Relaxed structures from a DFT study of an O vacancy holding one H in amorphous In-Ga-Zn oxide (In:Ga:Zn = 1:1:2)

They can include metastable forms and reference structures, such as a clean host or a free molecule. Learned potentials proposed many of the starting structures, and made any amorphous part.

A periodic cell (Ga18HIn18O89Zn36, charge +1), relaxed in r2SCAN:
162
Lattice="12.8336 0 0 0 12.8336 0 0 0 12.8336" pbc="T T T"
Zn 4.883 7.898 0.046
Zn 5.741 12.344 0.048
O 2.206 12.603 0.005
O 3.04 7.199 0.07
O 7.855 9.368 0.067
O 11.454 5.365 0.176
O 8.095 5.922 0.229
Zn 11.79 1.684 0.507
O 7.618 12.713 0.677
Ga 8.312 1.658 1.12
Zn 8.119 7.655 1.053
O 12.496 12.751 1.138
O 3.645 2.061 1.184
O 10.14 7.852 1.239
Zn 3.089 11.208 1.247
O 0.637 7.152 1.255
Ga 2.081 1.073 1.364
O 10.132 1.396 1.411
O 0.781 2.406 1.376
O 1.614 10.059 1.367
O 9.961 10.692 1.395
Zn 7.968 10.846 1.397
O 5.582 4.577 1.492
Ga 2.214 6.215 1.46
O 4.881 11.543 1.573
O 5.481 7.75 1.841
In 11.6 6.506 1.972
Zn 4.099 3.585 2.232
In 10.811 12.407 2.279
Zn 10.395 9.214 2.609
O 2.534 4.791 2.665
O 7.88 2.161 2.83
Zn 0.726 3.639 2.834
In 6.355 5.974 2.783
Zn 1.093 8.79 2.839
O 2.479 0.06 2.887
O 7.968 7.216 2.929
O 2.642 7.496 3.024
O 7.112 10.563 3.102
Ga 4.399 8.106 3.243
O 12.159 4.999 3.279
O 12.042 8.469 3.253
Ga 5.386 11.116 3.284
Zn 1.09 11.829 3.606
O 9.26 12.437 3.691
Zn 3.869 0.949 3.925
Zn 6.576 2.952 3.92
O 4.263 9.787 3.948
O 12.143 12.352 3.911
O 4.656 2.771 4.049
O 4.888 6.62 4.33
O 9.424 9.431 4.318
Ga 8.417 10.967 4.338
In 9.103 1.526 4.474
O 7.042 4.841 4.479
In 2.917 5.824 4.521
O 1.173 10.111 4.469
O 5.213 12.468 4.528
Ga 8.454 7.859 4.561
O 0.743 3.303 4.768
Zn 11.976 9.53 4.868
O 9.766 6.573 4.968
Ga 12.581 4.841 5.094
Ga 8.798 5.038 5.256
O 1.059 6.184 5.318
Zn 2.85 9.759 5.292
O 9.287 3.336 5.421
O 7.176 1.541 5.582
O 7.045 7.929 5.715
Ga 11.781 12.579 5.7
O 3.079 1.418 5.8
O 10.473 0.968 5.998
O 7.682 11.389 5.981
Ga 6.396 12.755 5.953
O 11.158 10.877 6.135
Zn 1.117 2.129 6.211
In 4.45 2.989 6.234
O 3.711 4.959 6.244
In 6.12 5.986 6.28
H 3.22 0.642 6.371
O 2.742 8.183 6.426
O 12.146 8.241 6.366
O 0.544 0.274 6.518
Ga 0.986 7.492 6.594
O 11.661 5.003 6.661
Zn 10.763 6.786 6.651
Zn 7.858 2.931 6.87
O 8.13 5.457 6.947
Zn 6.939 9.415 6.965
O 6.125 3.806 7.113
Zn 9.409 11.265 7.2
O 5.003 9.825 7.265
O 5.475 12.675 7.547
Zn 11.949 9.829 7.574
Ga 4.039 11.425 7.641
Ga 4.115 8.269 7.742
Ga 1.578 12.105 7.741
Zn 10.405 1.579 7.848
O 1.367 3.347 7.768
O 8.647 9.634 7.79
Zn 2.807 4.681 7.947
O 5.335 6.929 7.998
Zn 12.479 4.134 8.215
O 0.786 10.55 8.202
O 0.751 6.929 8.303
O 3.936 2.914 8.363
O 8.978 2.875 8.446
O 10.196 12.484 8.432
O 10.071 6.799 8.495
In 8.924 5.035 8.832
O 11.767 2.364 8.977
Zn 2.287 2.318 9.193
O 1.673 0.414 9.257
In 5.684 3.53 9.266
O 11.477 9.183 9.322
O 3.243 8.459 9.356
In 9.264 8.715 9.496
O 4.027 11.565 9.539
Ga 2.005 7.143 9.607
O 6.715 1.759 9.694
O 2.93 5.56 9.652
In 11.809 7.098 9.72
Zn 6.173 6.823 9.844
In 5.758 12.781 9.755
O 7.048 5.008 9.864
O 12.351 5.066 10.028
Zn 0.212 10.253 10.047
Zn 12.78 1.078 10.052
O 7.235 8.448 10.095
Ga 10.494 12.093 10.171
In 8.525 2.363 10.573
Zn 11.344 3.498 10.634
Zn 3.596 9.965 10.582
O 12.273 12.094 10.703
O 9.586 4.259 10.751
Zn 2.829 0.085 10.923
O 9.571 10.648 10.947
O 0.787 7.305 10.999
O 9.6 0.653 11.084
O 2.491 2.189 11.113
O 10.141 7.558 11.133
O 6.784 11.473 11.064
O 1.78 10.225 11.272
O 4.978 3.767 11.373
Ga 6.724 9.625 11.396
O 4.727 0.447 11.568
In 3.61 5.402 11.603
O 5.426 6.447 11.647
O 12.432 2.291 11.659
Zn 8.442 12.135 11.813
Zn 0.168 5.59 11.934
O 4.953 9.53 11.884
Zn 9.775 5.779 12.138
Zn 4.212 2.204 12.169
Zn 1.28 3.048 12.332
O 12.273 9.627 12.346
In 6.653 4.652 12.409
O 7.726 2.717 12.544
In 10.259 9.264 12.458
In 1.297 8.579 12.615
In 0.401 11.445 12.625
O 1.877 4.863 12.692

A periodic cell (Ga18HIn18O89Zn36, charge +1), relaxed in HSE06:
162
Lattice="12.8336 0 0 0 12.8336 0 0 0 12.8336" pbc="T T T"
Zn 4.873 7.889 0.042
O 2.2 12.604 0.014
O 3.028 7.195 0.055
O 7.856 9.364 0.07
Zn 5.746 12.366 0.08
O 11.456 5.371 0.168
O 8.094 5.914 0.196
Zn 11.809 1.668 0.509
O 7.624 12.709 0.678
Zn 8.138 7.632 1.042
Ga 8.319 1.656 1.124
O 12.477 12.726 1.133
O 3.655 2.075 1.173
O 0.637 7.144 1.231
O 10.151 7.848 1.236
Zn 3.088 11.21 1.233
O 1.625 10.044 1.344
Ga 2.11 1.078 1.368
O 10.133 1.385 1.396
O 0.797 2.393 1.373
O 9.963 10.689 1.405
Zn 7.97 10.834 1.405
O 5.618 4.569 1.539
Ga 2.215 6.223 1.45
O 4.874 11.548 1.591
O 5.448 7.738 1.847
In 11.612 6.506 1.95
Zn 4.106 3.585 2.241
In 10.798 12.409 2.275
Zn 10.396 9.206 2.611
O 2.541 4.803 2.654
O 7.887 2.143 2.836
Zn 0.718 3.638 2.824
In 6.333 6.001 2.812
Zn 1.093 8.809 2.828
O 2.481 0.085 2.901
O 7.949 7.224 2.924
O 2.628 7.496 3.019
O 7.105 10.577 3.109
Ga 4.377 8.109 3.247
O 12.05 8.476 3.245
O 12.162 5.014 3.265
Ga 5.38 11.114 3.297
Zn 1.074 11.873 3.619
O 9.263 12.435 3.696
Zn 6.592 2.974 3.906
O 12.122 12.374 3.907
Zn 3.883 0.943 3.954
O 4.257 9.785 3.951
O 4.672 2.768 4.056
O 4.869 6.631 4.338
O 9.408 9.428 4.309
Ga 8.416 10.967 4.335
In 9.087 1.507 4.491
O 7.038 4.863 4.485
In 2.912 5.826 4.509
O 1.177 10.138 4.454
Ga 8.453 7.856 4.552
O 5.214 12.453 4.553
O 0.723 3.298 4.754
Zn 12.007 9.528 4.87
O 9.754 6.572 4.969
Ga 12.585 4.845 5.078
Ga 8.8 5.035 5.245
O 1.065 6.182 5.311
Zn 2.839 9.77 5.297
O 9.268 3.331 5.389
O 7.181 1.525 5.596
O 7.059 7.916 5.723
Ga 11.769 12.583 5.697
O 3.099 1.433 5.822
O 10.462 0.965 6.006
O 7.689 11.383 5.979
Ga 6.404 12.745 5.972
O 11.164 10.877 6.133
Zn 1.121 2.135 6.202
In 4.447 3.019 6.226
O 3.67 4.95 6.226
In 6.153 5.993 6.302
H 3.235 0.662 6.392
O 2.729 8.197 6.433
O 12.156 8.237 6.363
O 0.548 0.27 6.491
O 11.67 5.003 6.643
Ga 0.988 7.479 6.592
Zn 10.762 6.777 6.652
Zn 7.853 2.945 6.858
O 8.147 5.432 6.944
Zn 6.942 9.407 6.972
O 6.114 3.821 7.1
Zn 9.413 11.253 7.204
O 5 9.826 7.278
Zn 11.963 9.822 7.569
O 5.502 12.659 7.574
Ga 4.11 8.271 7.737
Ga 4.054 11.432 7.664
Ga 1.573 12.116 7.732
O 1.366 3.34 7.769
O 8.642 9.635 7.817
Zn 10.384 1.566 7.865
Zn 2.797 4.682 7.948
O 5.333 6.936 7.987
Zn 12.479 4.131 8.208
O 0.782 10.569 8.202
O 0.75 6.927 8.3
O 3.949 2.942 8.361
O 10.198 12.469 8.443
O 8.954 2.868 8.45
O 10.066 6.784 8.503
In 8.921 5.021 8.831
O 11.76 2.365 8.972
O 1.664 0.421 9.246
Zn 2.31 2.305 9.177
In 5.694 3.532 9.262
O 3.236 8.456 9.347
O 11.477 9.174 9.315
In 9.268 8.706 9.503
Ga 1.995 7.149 9.604
O 4.027 11.578 9.556
O 6.697 1.764 9.718
O 2.925 5.574 9.652
In 11.803 7.099 9.716
O 7.043 5.011 9.824
In 5.767 12.775 9.775
Zn 6.183 6.821 9.855
O 12.339 5.078 10.022
Zn 0.207 10.268 10.043
Zn 12.774 1.08 10.054
O 7.25 8.441 10.109
Ga 10.488 12.091 10.181
In 8.507 2.365 10.58
Zn 11.349 3.498 10.623
Zn 3.594 9.957 10.578
O 9.579 4.239 10.738
O 12.264 12.097 10.714
Zn 2.833 0.086 10.924
O 0.777 7.317 10.988
O 9.583 10.647 10.966
O 9.575 0.654 11.063
O 2.502 2.176 11.105
O 10.15 7.57 11.13
O 6.794 11.465 11.051
O 1.774 10.224 11.275
O 4.988 3.78 11.379
Ga 6.732 9.624 11.398
O 4.74 0.441 11.58
In 3.609 5.402 11.588
O 12.435 2.297 11.659
O 5.421 6.428 11.657
Zn 8.441 12.13 11.814
Zn 0.174 5.601 11.929
O 4.962 9.515 11.872
Zn 9.778 5.766 12.122
Zn 4.22 2.204 12.153
Zn 1.291 3.037 12.326
O 12.272 9.633 12.36
In 6.639 4.641 12.453
In 10.267 9.263 12.462
O 7.723 2.718 12.555
In 1.286 8.579 12.605
In 0.402 11.439 12.629
O 1.885 4.859 12.671

A periodic cell (Ga18HIn18O89Zn36, charge +1), relaxed in r2SCAN:
162
Lattice="12.8336 0 0 0 12.8336 0 0 0 12.8336" pbc="T T T"
O 2.971 7.236 0.117
Zn 4.847 7.892 0.061
O 7.91 9.337 0.091
Zn 5.78 12.373 0.072
O 8.145 5.921 0.195
Zn 11.809 1.675 0.521
O 7.658 12.729 0.718
Ga 8.35 1.678 1.139
O 3.606 2.123 1.141
Zn 8.166 7.63 1.064
O 12.512 12.728 1.15
O 10.263 7.793 1.307
Zn 3.127 11.286 1.332
Ga 2.114 1.066 1.395
O 0.782 2.388 1.403
O 0.561 7.146 1.399
O 9.977 10.69 1.377
Zn 8.001 10.845 1.408
O 10.166 1.401 1.452
O 5.572 4.564 1.474
Ga 2.179 6.169 1.466
O 1.613 10.15 1.534
O 4.959 11.503 1.558
In 11.52 6.189 1.768
O 5.482 7.687 1.83
Zn 4.131 3.533 2.303
In 10.835 12.396 2.306
Zn 10.617 9.226 2.521
O 2.526 4.783 2.69
O 7.92 2.2 2.845
In 6.347 5.93 2.792
Zn 1.094 8.608 2.808
O 2.468 12.801 2.84
Zn 0.784 3.57 2.894
O 7.988 7.161 2.906
O 2.644 7.484 3.04
O 7.175 10.523 3.112
O 12.119 4.921 3.25
Ga 4.417 8.074 3.235
Zn 0.947 11.484 3.212
O 12.332 9.427 3.328
Ga 5.449 11.111 3.276
O 9.291 12.433 3.716
Zn 6.547 2.873 3.945
O 4.357 9.75 3.895
O 12.2 12.342 3.908
O 4.652 2.718 4.045
Zn 3.665 0.815 4.173
O 4.875 6.588 4.326
O 9.516 9.403 4.285
Ga 8.468 10.952 4.341
In 9.141 1.546 4.473
O 7.03 4.818 4.477
Ga 8.462 7.847 4.519
In 2.892 5.819 4.562
O 5.202 12.404 4.56
O 0.756 3.338 4.809
O 1.691 10.727 4.921
O 9.773 6.573 4.96
Zn 11.505 9.584 5
Ga 12.558 4.845 5.089
O 0.985 6.256 5.247
Ga 8.767 5.044 5.257
O 9.275 3.352 5.45
Zn 3.314 9.883 5.52
H 1.497 11.495 5.481
O 7.216 1.486 5.571
O 7.032 7.949 5.641
Ga 11.829 12.622 5.68
O 3.092 1.398 5.914
O 10.536 1.028 5.976
O 7.677 11.345 5.961
Ga 6.39 12.728 5.957
Zn 1.288 2.095 6.19
In 4.378 2.935 6.256
O 3.726 4.987 6.274
In 6.064 5.958 6.262
O 12.094 8.293 6.348
O 11.075 10.991 6.26
O 2.753 8.148 6.381
Ga 0.97 7.565 6.543
O 0.56 0.26 6.559
O 11.646 5.02 6.657
Zn 10.743 6.787 6.66
Zn 7.828 2.888 6.855
O 8.089 5.517 6.928
Zn 6.902 9.434 6.869
O 6.103 3.77 7.082
O 4.852 9.862 7.076
Zn 9.326 11.313 7.275
Zn 12.001 9.897 7.596
O 5.588 12.612 7.612
Ga 4.083 8.269 7.737
Ga 4.023 11.557 7.699
Zn 10.408 1.606 7.826
O 1.379 3.364 7.775
O 8.565 9.658 7.811
Ga 1.65 12.178 7.788
Zn 2.818 4.698 7.98
O 5.363 6.994 7.984
Zn 12.473 4.088 8.168
O 0.824 10.604 8.222
O 0.738 7.058 8.281
O 8.963 2.884 8.422
O 3.935 2.996 8.436
O 10.046 6.827 8.494
O 10.082 12.557 8.485
In 8.904 5.036 8.779
O 11.756 2.361 8.994
Zn 2.291 2.343 9.206
O 1.685 0.445 9.335
In 5.722 3.538 9.255
O 11.476 9.223 9.329
O 3.248 8.507 9.358
In 9.249 8.74 9.491
Ga 1.985 7.213 9.604
O 4.085 11.576 9.604
O 6.746 1.77 9.715
O 2.878 5.618 9.674
In 11.807 7.132 9.674
O 7.054 5.045 9.845
Zn 6.169 6.843 9.848
In 5.825 12.776 9.799
O 12.344 5.086 9.94
Zn 0.249 10.278 10.035
Zn 12.789 1.095 10.074
O 7.249 8.444 10.144
Ga 10.492 12.122 10.188
In 8.558 2.362 10.571
Zn 11.368 3.513 10.64
Zn 3.601 9.989 10.623
O 9.596 4.261 10.684
O 12.275 12.088 10.704
Zn 2.882 0.149 10.957
O 0.758 7.332 11.004
O 9.583 10.661 10.956
O 9.637 0.674 11.149
O 2.525 2.253 11.132
O 10.157 7.583 11.133
O 6.816 11.468 11.136
O 1.768 10.179 11.322
O 5.013 3.794 11.364
Ga 6.738 9.616 11.443
O 4.782 0.489 11.593
In 3.611 5.391 11.595
O 12.452 2.305 11.676
O 5.401 6.459 11.653
Zn 0.234 5.524 11.761
O 4.964 9.517 11.905
Zn 8.48 12.147 11.862
Zn 9.745 5.78 11.987
Zn 4.252 2.243 12.173
Zn 1.317 3.022 12.392
In 6.663 4.657 12.427
In 10.257 9.27 12.457
O 12.272 9.635 12.485
O 7.776 2.739 12.555
In 0.426 11.465 12.607
O 1.864 4.887 12.703
In 1.251 8.571 12.671
O 11.466 5.236 12.789
O 2.227 12.61 12.83

A periodic cell (Ga18HIn18O89Zn36, charge +1), relaxed in HSE06:
162
Lattice="12.8336 0 0 0 12.8336 0 0 0 12.8336" pbc="T T T"
O 2.219 12.62 0
O 2.959 7.25 0.107
Zn 4.839 7.886 0.052
O 7.915 9.335 0.088
Zn 5.785 12.381 0.087
O 8.138 5.913 0.167
Zn 11.83 1.666 0.528
O 7.662 12.723 0.716
Zn 8.182 7.61 1.05
Ga 8.357 1.671 1.143
O 3.618 2.146 1.127
O 12.505 12.713 1.161
O 10.264 7.785 1.293
Zn 3.119 11.302 1.328
Ga 2.142 1.086 1.385
O 10.169 1.383 1.434
O 0.8 2.388 1.394
O 0.569 7.151 1.374
O 9.978 10.686 1.383
Zn 8.002 10.833 1.412
O 5.611 4.561 1.516
Ga 2.186 6.186 1.457
O 1.601 10.169 1.539
O 4.951 11.507 1.568
In 11.538 6.21 1.755
O 5.457 7.678 1.829
Zn 4.14 3.542 2.306
In 10.825 12.392 2.303
Zn 10.591 9.216 2.525
O 2.534 4.803 2.681
O 2.487 0.006 2.838
In 6.335 5.959 2.814
Zn 1.089 8.63 2.792
O 7.934 2.176 2.853
Zn 0.777 3.586 2.878
O 7.969 7.182 2.903
O 2.637 7.491 3.036
O 7.17 10.541 3.116
O 12.127 4.952 3.237
Ga 4.403 8.08 3.231
Zn 0.973 11.56 3.219
O 12.289 9.317 3.35
Ga 5.445 11.113 3.282
O 9.299 12.428 3.725
Zn 6.571 2.896 3.937
O 4.361 9.749 3.897
O 12.178 12.309 3.906
O 4.675 2.727 4.044
Zn 3.699 0.831 4.186
O 4.867 6.604 4.329
O 9.494 9.401 4.292
Ga 8.463 10.954 4.343
In 9.128 1.524 4.494
O 7.029 4.841 4.481
In 2.896 5.832 4.55
Ga 8.456 7.842 4.519
O 5.211 12.397 4.575
O 0.723 3.319 4.786
O 1.694 10.727 4.897
O 9.757 6.569 4.964
Zn 11.487 9.563 5.01
Ga 12.564 4.842 5.075
Ga 8.765 5.04 5.255
O 1.003 6.237 5.258
O 9.254 3.344 5.426
Zn 3.307 9.877 5.518
H 1.463 11.455 5.487
O 7.222 1.468 5.587
O 7.042 7.932 5.657
Ga 11.821 12.612 5.678
O 3.108 1.431 5.915
O 10.536 1.022 5.977
O 7.681 11.338 5.965
Ga 6.394 12.718 5.974
Zn 1.29 2.095 6.174
In 4.376 2.966 6.247
O 3.713 4.992 6.256
In 6.085 5.964 6.279
O 11.08 10.981 6.266
O 2.74 8.155 6.392
O 12.096 8.279 6.361
O 0.567 0.244 6.53
Ga 0.967 7.548 6.544
O 11.653 5.013 6.639
Zn 10.742 6.769 6.663
Zn 7.823 2.898 6.849
O 8.099 5.493 6.93
Zn 6.906 9.424 6.879
O 6.095 3.779 7.072
O 4.843 9.862 7.086
Zn 9.334 11.297 7.284
Zn 12.017 9.883 7.6
O 5.601 12.595 7.633
Ga 4.075 8.27 7.736
Ga 4.028 11.557 7.717
Zn 10.396 1.592 7.84
O 1.383 3.364 7.767
O 8.558 9.656 7.839
Ga 1.646 12.184 7.782
Zn 2.815 4.704 7.972
O 5.359 7 7.977
Zn 12.48 4.088 8.163
O 0.815 10.622 8.237
O 0.734 7.054 8.282
O 8.946 2.877 8.428
O 3.947 3.028 8.434
O 10.042 6.808 8.504
O 10.094 12.541 8.494
In 8.9 5.021 8.782
O 11.756 2.363 8.988
Zn 2.314 2.335 9.184
In 5.731 3.538 9.249
O 1.677 0.455 9.323
O 11.47 9.212 9.329
O 3.24 8.504 9.354
In 9.253 8.725 9.494
Ga 1.976 7.218 9.601
O 4.083 11.588 9.62
O 6.729 1.772 9.733
O 2.874 5.631 9.67
In 11.802 7.132 9.67
O 7.048 5.044 9.81
In 5.826 12.772 9.812
O 12.337 5.096 9.94
Zn 6.179 6.84 9.855
Zn 0.237 10.295 10.046
Zn 12.787 1.099 10.08
O 7.264 8.437 10.154
Ga 10.489 12.123 10.199
In 8.538 2.365 10.578
Zn 11.37 3.513 10.624
Zn 3.602 9.982 10.622
O 9.588 4.243 10.678
O 12.267 12.095 10.727
Zn 2.882 0.153 10.954
O 0.75 7.346 10.995
O 9.595 10.664 10.972
O 9.613 0.679 11.127
O 2.533 2.248 11.12
O 10.163 7.591 11.131
O 6.822 11.464 11.123
O 1.766 10.184 11.337
O 5.026 3.806 11.37
Ga 6.75 9.617 11.44
O 4.79 0.483 11.599
In 3.614 5.388 11.573
O 12.453 2.315 11.678
O 5.392 6.443 11.658
Zn 0.236 5.542 11.759
O 4.979 9.506 11.891
Zn 8.479 12.144 11.859
Zn 9.75 5.77 11.979
Zn 4.259 2.243 12.153
Zn 1.325 3.026 12.377
In 6.653 4.644 12.467
In 10.265 9.27 12.455
O 12.273 9.641 12.488
O 7.773 2.736 12.566
In 0.427 11.462 12.625
O 1.878 4.895 12.68
In 1.244 8.575 12.659
O 11.471 5.25 12.793

A periodic cell (Ga18HIn18O89Zn36, charge +1), relaxed in r2SCAN:
162
Lattice="12.8336 0 0 0 12.8336 0 0 0 12.8336" pbc="T T T"
Zn 4.884 7.89 0.042
O 2.222 12.609 0.013
O 3.034 7.199 0.066
O 7.84 9.37 0.063
Zn 5.739 12.4 0.075
O 11.453 5.381 0.157
O 8.092 5.936 0.217
Zn 11.799 1.672 0.512
O 7.619 12.73 0.692
Ga 8.316 1.681 1.136
O 3.657 2.087 1.139
Zn 8.092 7.659 1.061
O 0.635 7.157 1.245
O 10.129 7.851 1.229
O 12.472 12.733 1.157
Zn 3.092 11.216 1.272
Ga 2.136 1.084 1.381
O 10.135 1.404 1.421
O 0.794 2.383 1.374
O 1.603 10.066 1.353
O 9.943 10.679 1.394
Zn 7.945 10.848 1.396
O 5.562 4.591 1.482
Ga 2.21 6.203 1.456
O 4.894 11.522 1.559
O 5.503 7.742 1.822
In 11.594 6.506 1.962
Zn 4.13 3.539 2.271
In 10.78 12.399 2.278
Zn 10.361 9.195 2.62
O 2.529 4.773 2.651
O 7.885 2.197 2.841
Zn 0.724 3.626 2.825
In 6.361 5.95 2.791
Zn 1.085 8.775 2.825
O 2.49 0.044 2.898
O 7.967 7.208 2.935
O 2.64 7.485 3.012
O 7.102 10.557 3.103
Ga 4.403 8.093 3.211
O 12.031 8.47 3.238
O 12.151 4.999 3.261
Ga 5.38 11.134 3.285
Zn 1.062 11.843 3.57
O 9.232 12.443 3.683
O 4.257 9.78 3.901
O 12.101 12.268 3.919
Zn 6.536 2.897 3.958
O 4.631 2.752 4.057
Zn 3.731 0.904 4.19
O 4.887 6.62 4.305
O 9.411 9.424 4.332
Ga 8.408 10.965 4.335
O 1.164 10.115 4.436
In 9.111 1.54 4.469
O 7.024 4.82 4.489
In 2.944 5.778 4.505
Ga 8.429 7.851 4.576
O 5.206 12.44 4.562
O 0.664 3.245 4.74
Zn 11.988 9.56 4.84
O 9.739 6.564 4.978
Ga 12.556 4.799 5.079
Zn 2.845 9.732 5.218
Ga 8.765 5.029 5.269
O 1.078 6.112 5.304
O 9.298 3.338 5.447
O 7.2 1.521 5.574
O 7.019 7.907 5.727
Ga 11.785 12.574 5.707
O 10.458 0.941 5.996
O 3.072 1.392 5.95
O 7.696 11.378 5.986
Ga 6.407 12.748 5.957
Zn 1.266 2.123 6.164
O 11.195 10.865 6.179
In 4.379 2.921 6.294
O 3.776 4.989 6.255
In 6.06 5.937 6.289
O 12.162 8.236 6.324
O 2.709 8.199 6.399
O 0.531 0.262 6.52
Ga 0.979 7.431 6.547
Zn 10.758 6.785 6.632
O 11.662 5.015 6.655
Zn 7.846 2.911 6.876
O 8.086 5.448 6.957
Zn 6.95 9.409 6.955
O 6.101 3.748 7.109
O 5.01 9.836 7.233
Zn 9.404 11.28 7.203
Zn 11.934 9.767 7.563
Ga 4.094 11.46 7.629
Ga 1.754 12.242 7.617
O 5.557 12.648 7.585
O 1.389 3.394 7.748
Ga 4.107 8.29 7.7
Zn 10.409 1.588 7.834
O 8.669 9.626 7.778
Zn 2.84 4.718 7.962
O 5.303 6.95 8.011
Zn 12.49 4.117 8.187
O 0.887 10.557 8.219
O 0.722 6.971 8.287
H 1.605 9.901 8.293
O 8.981 2.873 8.448
O 10.192 12.494 8.438
O 3.923 3.007 8.452
O 10.067 6.807 8.48
In 8.926 5.032 8.817
O 11.776 2.362 8.966
O 1.688 0.418 9.216
Zn 2.271 2.335 9.173
O 3.064 8.628 9.204
In 5.713 3.541 9.271
O 11.5 9.178 9.301
In 9.249 8.716 9.496
O 4.042 11.585 9.541
O 2.966 5.666 9.64
Ga 1.98 7.192 9.587
O 6.731 1.77 9.721
In 11.792 7.067 9.713
Zn 6.175 6.827 9.84
In 5.783 12.787 9.77
O 7.064 5.026 9.863
Zn 12.801 1.074 10.028
O 12.373 5.057 10.017
O 7.227 8.46 10.086
Zn 0.059 10.206 10.213
Ga 10.482 12.122 10.179
In 8.538 2.38 10.586
Zn 11.36 3.491 10.624
Zn 3.586 9.993 10.571
O 9.608 4.271 10.739
O 12.27 12.099 10.696
Zn 2.839 0.097 10.907
O 9.58 10.652 10.941
O 0.77 7.328 10.986
O 9.596 0.661 11.106
O 2.472 2.174 11.099
O 10.144 7.575 11.118
O 6.79 11.474 11.079
O 1.764 10.228 11.255
O 4.98 3.788 11.368
Ga 6.711 9.63 11.392
O 4.735 0.461 11.568
In 3.606 5.41 11.595
O 5.423 6.454 11.636
O 12.431 2.275 11.655
O 4.933 9.498 11.839
Zn 8.44 12.139 11.83
Zn 0.173 5.587 11.921
Zn 4.206 2.224 12.133
Zn 9.768 5.781 12.132
Zn 1.283 3.032 12.338
O 12.267 9.651 12.283
In 6.643 4.661 12.422
In 10.242 9.271 12.467
O 7.739 2.738 12.555
In 1.306 8.579 12.613
O 1.87 4.861 12.675
In 0.428 11.46 12.654

A periodic cell (Ga18HIn18O89Zn36, charge +1), relaxed in HSE06:
162
Lattice="12.8336 0 0 0 12.8336 0 0 0 12.8336" pbc="T T T"
Zn 4.875 7.883 0.035
O 2.214 12.612 0.021
O 3.021 7.197 0.052
O 7.845 9.367 0.064
Zn 5.74 12.421 0.108
O 11.455 5.387 0.153
O 8.09 5.927 0.183
Zn 11.814 1.66 0.512
O 7.623 12.725 0.69
Zn 8.114 7.636 1.048
Ga 8.322 1.677 1.139
O 3.657 2.099 1.131
O 12.457 12.712 1.147
O 0.635 7.153 1.223
O 10.14 7.849 1.225
O 1.608 10.056 1.333
Zn 3.084 11.228 1.269
Ga 2.15 1.089 1.385
O 10.136 1.39 1.404
O 0.804 2.375 1.371
Ga 2.211 6.214 1.448
O 9.946 10.677 1.403
Zn 7.948 10.836 1.403
O 5.596 4.584 1.522
O 4.885 11.529 1.578
O 5.471 7.732 1.825
In 11.606 6.508 1.942
Zn 4.136 3.539 2.275
In 10.772 12.401 2.274
O 2.539 4.789 2.643
Zn 10.36 9.188 2.624
O 7.895 2.176 2.847
Zn 0.719 3.631 2.816
In 6.339 5.975 2.815
Zn 1.084 8.794 2.813
O 2.489 0.063 2.906
O 7.947 7.215 2.929
O 2.626 7.489 3.005
O 7.097 10.573 3.109
Ga 4.382 8.099 3.21
O 12.036 8.477 3.231
O 12.16 5.02 3.251
Ga 5.376 11.133 3.297
Zn 1.05 11.88 3.588
O 9.241 12.439 3.691
O 4.252 9.779 3.906
O 12.087 12.298 3.914
Zn 6.555 2.915 3.952
O 4.65 2.752 4.057
Zn 3.751 0.906 4.203
O 4.868 6.634 4.307
O 9.391 9.419 4.323
Ga 8.407 10.966 4.334
O 1.168 10.136 4.426
In 9.097 1.521 4.487
O 7.014 4.841 4.496
In 2.944 5.782 4.495
Ga 8.421 7.845 4.569
O 5.208 12.426 4.585
O 0.659 3.25 4.728
Zn 12.016 9.553 4.844
O 9.722 6.561 4.982
Ga 12.568 4.808 5.065
Zn 2.838 9.742 5.225
Ga 8.757 5.027 5.265
O 1.093 6.113 5.305
O 9.273 3.334 5.42
O 7.202 1.503 5.586
O 7.025 7.89 5.734
Ga 11.776 12.578 5.704
O 10.454 0.943 6.002
O 3.087 1.42 5.953
O 7.702 11.373 5.985
Ga 6.411 12.736 5.975
Zn 1.27 2.13 6.153
O 3.766 4.992 6.24
O 11.202 10.866 6.176
In 4.378 2.947 6.284
In 6.075 5.937 6.308
O 12.171 8.23 6.323
O 2.7 8.215 6.411
O 0.541 0.252 6.49
O 11.675 5.016 6.637
Zn 10.756 6.773 6.632
Ga 0.983 7.425 6.55
Zn 7.84 2.917 6.868
O 8.091 5.426 6.958
Zn 6.953 9.393 6.964
O 6.093 3.752 7.103
Zn 9.406 11.267 7.208
O 5.01 9.834 7.254
Zn 11.948 9.762 7.559
Ga 1.745 12.245 7.615
O 5.574 12.63 7.607
O 1.394 3.395 7.746
Ga 4.103 8.29 7.703
Ga 4.104 11.46 7.653
O 8.665 9.623 7.803
Zn 10.394 1.576 7.851
Zn 2.841 4.722 7.96
O 5.299 6.952 8.005
Zn 12.496 4.118 8.181
O 0.888 10.559 8.219
O 0.72 6.971 8.286
H 1.608 9.914 8.3
O 10.197 12.479 8.445
O 8.96 2.865 8.453
O 3.935 3.034 8.45
O 10.062 6.788 8.488
In 8.919 5.018 8.817
O 11.775 2.365 8.959
O 1.677 0.426 9.205
Zn 2.294 2.323 9.154
O 3.063 8.622 9.205
In 5.72 3.538 9.27
O 11.498 9.169 9.293
In 9.252 8.704 9.502
O 2.957 5.678 9.642
Ga 1.969 7.198 9.587
O 4.039 11.6 9.56
O 6.714 1.772 9.741
In 11.785 7.068 9.708
O 7.058 5.024 9.831
In 5.789 12.781 9.788
Zn 6.183 6.822 9.851
Zn 12.794 1.076 10.031
O 12.362 5.07 10.013
O 7.243 8.449 10.098
Zn 0.045 10.21 10.22
Ga 10.476 12.12 10.186
In 8.52 2.381 10.593
Zn 11.365 3.491 10.61
Zn 3.586 9.987 10.571
O 9.6 4.251 10.726
O 12.261 12.1 10.704
Zn 2.844 0.101 10.908
O 0.759 7.341 10.978
O 9.591 10.651 10.957
O 9.572 0.663 11.084
O 2.481 2.163 11.089
O 10.153 7.587 11.115
O 6.802 11.463 11.057
O 1.76 10.225 11.26
O 4.987 3.797 11.376
Ga 6.722 9.628 11.392
O 4.749 0.456 11.58
In 3.605 5.409 11.58
O 5.417 6.435 11.645
O 12.432 2.282 11.655
O 4.947 9.485 11.826
Zn 8.437 12.135 11.828
Zn 0.177 5.599 11.918
Zn 4.209 2.223 12.121
Zn 9.772 5.765 12.117
Zn 1.292 3.023 12.331
O 12.267 9.658 12.286
In 6.63 4.65 12.46
In 10.25 9.271 12.47
O 7.737 2.738 12.564
In 1.298 8.58 12.604
O 1.877 4.859 12.654
In 0.431 11.454 12.658
